Relaxed crystal structures

Li4In2O5 (Cmmm), relaxed in r2SCAN:
{"group": "Cmmm", "cell": {"a": 4.316, "b": 13.079, "c": 4.28}, "sites": [["Li", "2a", 0, 0, 0], ["Li", "2c", 0.5, 0, 0.5], ["Li", "4i", 0, 0.3125, 0], ["In", "4j", 0, 0.1603, 0.5], ["O", "2d", 0, 0, 0.5], ["O", "4i", 0, 0.1578, 0], ["O", "4j", 0, 0.3332, 0.5]]}

K5InO4 (Pmmn), relaxed in r2SCAN:
{"group": "Pmmn", "origin": 2, "cell": {"a": 8.35, "b": 8.093, "c": 6.228}, "sites": [["In", "2a", 0.25, 0.25, 0.2866], ["K", "2b", 0.25, 0.75, 0.3322], ["K", "8g", 0.9413, 0.9872, 0.2401], ["O", "4e", 0.25, 0.0299, 0.1097], ["O", "4f", 0.0361, 0.25, 0.4658]]}

Cu2ScInO4 (P2/m), relaxed in r2SCAN:
{"group": "P2/m", "cell": {"a": 5.666, "b": 3.261, "c": 6.023, "beta": 107.99}, "sites": [["Cu", "1a", 0, 0, 0], ["Cu", "1e", 0.5, 0.5, 0], ["In", "1g", 0.5, 0, 0.5], ["Sc", "1f", 0, 0.5, 0.5], ["O", "2m", 0.0988, 0, 0.319], ["O", "2n", 0.6126, 0.5, 0.3179]]}

Cu2InAlO4 (C2/c), relaxed in r2SCAN:
{"group": "C2/c", "cell": {"a": 11.901, "b": 6.213, "c": 5.272, "beta": 106.65}, "sites": [["In", "4e", 0, 0.8693, 0.25], ["Al", "4e", 0, 0.3837, 0.25], ["Cu", "8f", 0.7477, 0.1276, 0.2291], ["O", "8f", 0.9086, 0.1518, 0.3335], ["O", "8f", 0.9136, 0.6022, 0.3783]]}

Cu5In2Al3O10 (P-1), relaxed in r2SCAN:
{"group": "P-1", "cell": {"a": 5.28, "b": 7.992, "c": 5.956, "alpha": 101.05, "beta": 81.7, "gamma": 70.68}, "sites": [["Al", "1a", 0, 0, 0], ["Al", "2i", 0.8006, 0.3984, 0.0009], ["In", "2i", 0.6034, 0.7924, 0.0015], ["Cu", "1g", 0, 0.5, 0.5], ["Cu", "2i", 0.1651, 0.1029, 0.5031], ["Cu", "2i", 0.3822, 0.6879, 0.5006], ["O", "2i", 0.2551, 0.0364, 0.1797], ["O", "2i", 0.0563, 0.4588, 0.176], ["O", "2i", 0.4792, 0.6117, 0.1761], ["O", "2i", 0.918, 0.8348, 0.1736], ["O", "2i", 0.7162, 0.2352, 0.1752]]}
